Relaxed point defects in SSeZn2 (I-42d)

Each is one defect in a periodic cell, named by the atoms that it adds and removes. Nearby atoms may have rearranged, and its site needn't be the most stable one. Unless it was free, the lattice is the bulk crystal's, which may come from another functional.

P in place of one S atom (PS11Se12Zn24, charge -1), relaxed in r2SCAN:
48
Lattice="2.7638 -8.2913 -5.5228 2.7638 8.2913 -5.5228 8.2913 -2.7638 5.5228" pbc="T T T"
S 5.523 -2.788 -8.273
Zn 4.15 -4.076 -6.905
Zn 6.927 -1.478 -6.946
Zn 4.14 1.48 -6.916
Se 5.549 -5.513 -5.511
S 2.763 -2.779 -5.522
S 8.302 -2.751 -5.522
Se 5.54 -0.007 -5.549
S 8.283 2.758 -5.516
Zn 4 -6.947 -4.197
Zn 12.575 -4.115 -4.178
Zn 4.06 -1.382 -4.164
Zn 4.053 4.162 -4.154
Zn 7.012 -4.135 -4.149
Zn 9.61 -1.375 -4.135
Zn 6.986 1.372 -4.145
Se 5.536 -8.268 -2.761
S 2.774 -5.523 -2.753
S 8.289 -5.527 -2.759
Se 5.525 -2.761 -2.76
S 2.783 -0.009 -2.791
S 8.289 -0.003 -2.764
Se 5.519 2.766 -2.764
Se 11.037 -2.777 -2.736
Zn 6.908 -6.818 -1.37
Zn 4.138 -4.238 -1.372
Zn 9.662 -4.237 -1.366
Zn 6.906 -1.286 -1.377
Zn 1.344 -1.233 -1.351
Zn 4.126 1.295 -1.387
Zn 9.669 1.316 -1.39
Zn 6.919 4.243 -1.385
Zn 9.709 -9.821 -1.347
Se 8.288 -8.283 -0.016
Se 2.769 -2.767 -0.019
Se 8.28 -2.76 0.009
S 5.511 -0.005 -0.007
S 11.045 0.002 -0.003
Se 8.272 2.759 0.003
P 11.048 5.518 -0.003
Zn 9.755 -6.93 1.38
Zn 6.806 -4.151 1.398
Zn 4.212 -1.387 1.375
Zn 9.755 -1.374 1.395
Zn 6.808 1.379 1.371
Se 8.297 -5.532 2.747
S 5.509 -2.758 2.74
Se 8.272 0.012 2.752

P in place of one S atom (PS11Se12Zn24, charge +1), loosely relaxed in r2SCAN:
48
Lattice="2.7638 -8.2913 -5.5228 2.7638 8.2913 -5.5228 8.2913 -2.7638 5.5228" pbc="T T T"
S 5.594 -2.953 -8.211
Zn 4.247 1.574 -6.973
Zn 4.131 -4.172 -6.878
Zn 6.933 -1.487 -6.949
S 8.318 -2.754 -5.551
Se 5.558 0.03 -5.605
Se 5.504 -5.589 -5.466
S 2.805 -2.747 -5.541
Se 5.48 5.572 -5.42
P 13.226 -2.535 -4.939
Zn 12.734 -4.653 -4.303
Zn 9.639 -1.291 -4.299
Zn 6.981 -4.094 -4.198
Zn 4.111 -1.311 -4.203
Zn 7.031 1.364 -4.174
Zn 4.081 3.999 -4.131
Zn 3.939 -6.852 -4.029
Se 11.515 -2.545 -3.257
S 8.288 -5.508 -2.854
Se 5.497 -8.242 -2.754
Se 5.536 -2.708 -2.8
S 2.794 0.021 -2.783
S 8.348 -0.038 -2.829
Se 10.981 2.806 -2.751
S 2.807 -5.295 -2.693
Se 5.562 2.693 -2.745
S 8.255 5.559 -2.748
Zn 1.645 -1.556 -1.641
Zn 6.801 -6.674 -1.452
Zn 6.928 -1.264 -1.454
Zn 9.661 1.228 -1.397
Zn 6.911 4.225 -1.392
Zn 9.557 -9.75 -1.277
Zn 4.177 -4.072 -1.314
Zn 4.159 1.286 -1.332
Zn 9.437 -4.512 -1.185
Se 8.224 -8.058 -0.096
Se 8.315 -2.741 -0.052
S 5.501 -5.434 0.019
S 5.533 -0.056 -0.012
S 11.058 -0.059 -0.039
Se 8.226 2.636 -0.036
Zn 9.738 -6.858 1.382
Zn 6.789 -4.047 1.385
Zn 9.754 -1.385 1.376
Zn 4.224 -1.32 1.427
Zn 6.812 1.276 1.406
Se 8.258 -0.093 2.807

P in place of one S atom (PS11Se12Zn24, charge +3), loosely relaxed in r2SCAN:
48
Lattice="2.7638 -8.2913 -5.5228 2.7638 8.2913 -5.5228 8.2913 -2.7638 5.5228" pbc="T T T"
Se 8.114 0.025 -8.387
S 5.594 -2.95 -8.197
Zn 6.903 -1.485 -6.9
Zn 4.318 1.589 -6.862
Zn 4.152 -4.19 -6.818
S 8.334 -2.763 -5.564
Se 5.579 0.012 -5.557
Se 5.553 -5.587 -5.472
S 2.832 -2.743 -5.521
Se 5.49 5.53 -5.442
P 12.808 -1.744 -5.027
Zn 9.546 -1.31 -4.273
Zn 7.007 -4.103 -4.181
Zn 4.139 -1.328 -4.167
Zn 4.062 4.002 -4.152
Zn 3.889 -6.63 -4.058
Zn 7.035 1.349 -4.135
Zn 12.287 -4.764 -3.865
Se 11.563 -2.545 -3.245
S 8.131 5.448 -2.939
S 8.325 -5.575 -2.844
Se 5.575 -2.733 -2.782
S 2.834 0.013 -2.78
S 8.372 -0.024 -2.797
Se 5.545 2.693 -2.768
Se 10.963 2.877 -2.697
S 2.835 -5.242 -2.559
Zn 6.663 -6.664 -1.7
Zn 1.722 -1.574 -1.662
Zn 6.942 -1.273 -1.451
Zn 9.717 1.228 -1.38
Zn 4.186 1.277 -1.353
Zn 6.866 4.201 -1.424
Zn 4.305 -4.089 -1.226
Zn 9.397 -4.577 -1.117
Se 8.342 -2.743 -0.065
Se 8.235 2.661 -0.068
S 5.609 -5.584 0.007
S 5.542 -0.06 -0.032
S 11.056 -0.072 -0.031
Se 8.574 -8.239 0.104
Zn 6.841 -4.099 1.287
Zn 4.157 -1.279 1.327
Zn 9.809 -1.435 1.364
Zn 6.828 1.237 1.355
Zn 9.84 -6.692 1.57
Se 8.313 -0.103 2.773
Zn 6.873 -1.743 3.754

P in place of one S atom (PS11Se12Zn24, atomic moments summing to 0.7 μB), relaxed in r2SCAN:
48
Lattice="2.7638 -8.2913 -5.5228 2.7638 8.2913 -5.5228 8.2913 -2.7638 5.5228" pbc="T T T"
P 5.532 -0.003 -11.009
S 5.52 -2.776 -8.274
Zn 4.154 -4.058 -6.89
Zn 6.912 -1.479 -6.92
Zn 4.142 1.48 -6.903
Se 5.55 -5.511 -5.505
S 2.761 -2.774 -5.513
S 8.299 -2.754 -5.515
Se 5.534 -0.001 -5.538
S 8.285 2.767 -5.521
Zn 4.036 -6.926 -4.159
Zn 12.547 -4.121 -4.16
Zn 4.066 -1.383 -4.164
Zn 7.015 -4.139 -4.137
Zn 9.596 -1.386 -4.122
Zn 6.989 1.378 -4.15
Zn 4.045 4.161 -4.145
Se 5.532 -2.751 -2.756
S 2.787 0.016 -2.8
S 8.288 0.004 -2.768
Se 5.529 2.777 -2.77
S 8.265 5.529 -2.781
Se 5.542 -8.284 -2.739
S 2.778 -5.519 -2.739
S 8.291 -5.532 -2.745
Se 11.04 -2.774 -2.73
Zn 1.34 -1.218 -1.45
Zn 9.718 -9.805 -1.432
Zn 6.915 -6.821 -1.37
Zn 4.146 -4.214 -1.385
Zn 9.665 -4.239 -1.361
Zn 6.908 -1.277 -1.377
Zn 4.138 1.314 -1.391
Zn 9.66 1.307 -1.384
Zn 6.91 4.239 -1.371
Se 8.325 -8.321 0
Se 8.277 -2.76 0.004
Se 2.725 -2.725 -0.023
S 5.512 0.003 -0.004
S 11.051 0.012 -0.006
Se 8.273 2.754 0.011
Zn 9.779 -6.926 1.39
Zn 6.804 -4.144 1.385
Zn 4.209 -1.371 1.366
Zn 9.759 -1.372 1.363
Zn 6.799 1.384 1.376
Se 8.281 -5.536 2.742
Se 8.296 0.017 2.75

P in place of one S atom (PS11Se12Zn24, charge +2, atomic moments summing to 0.6 μB), relaxed in r2SCAN:
48
Lattice="2.7638 -8.2913 -5.5228 2.7638 8.2913 -5.5228 8.2913 -2.7638 5.5228" pbc="T T T"
S 5.595 -2.909 -8.24
Zn 4.136 -4.139 -6.891
Zn 6.93 -1.473 -6.934
Zn 4.281 1.602 -6.913
S 8.315 -2.774 -5.565
S 2.81 -2.737 -5.551
Se 5.572 0.028 -5.586
Se 5.503 -5.581 -5.484
Se 5.491 5.555 -5.429
P 13.161 -2.443 -4.861
Zn 12.615 -4.649 -4.265
Zn 9.583 -1.299 -4.304
Zn 6.978 -4.103 -4.194
Zn 4.121 -1.314 -4.196
Zn 7.037 1.37 -4.161
Zn 4.082 4.005 -4.131
Zn 3.948 -6.787 -4.014
Se 11.515 -2.511 -3.208
S 8.296 -5.52 -2.851
Se 5.482 -8.248 -2.775
Se 5.545 -2.712 -2.799
S 2.804 0.018 -2.784
S 8.343 -0.043 -2.823
Se 10.979 2.801 -2.758
S 8.252 5.533 -2.773
S 2.807 -5.277 -2.67
Se 5.55 2.691 -2.745
Zn 1.683 -1.592 -1.68
Zn 6.823 -6.712 -1.477
Zn 9.52 -9.754 -1.359
Zn 6.925 -1.269 -1.449
Zn 9.68 1.209 -1.408
Zn 6.899 4.214 -1.417
Zn 4.225 -4.085 -1.302
Zn 4.161 1.276 -1.331
Zn 9.43 -4.503 -1.183
Se 8.265 -8.103 -0.069
Se 8.219 2.619 -0.063
S 5.535 -5.479 0.009
Se 8.318 -2.734 -0.049
S 5.533 -0.062 -0.007
S 11.054 -0.055 -0.02
Zn 9.767 -6.826 1.388
Zn 6.804 -4.072 1.352
Zn 9.757 -1.394 1.382
Zn 4.21 -1.324 1.403
Zn 6.8 1.27 1.401
Se 8.265 -0.096 2.823
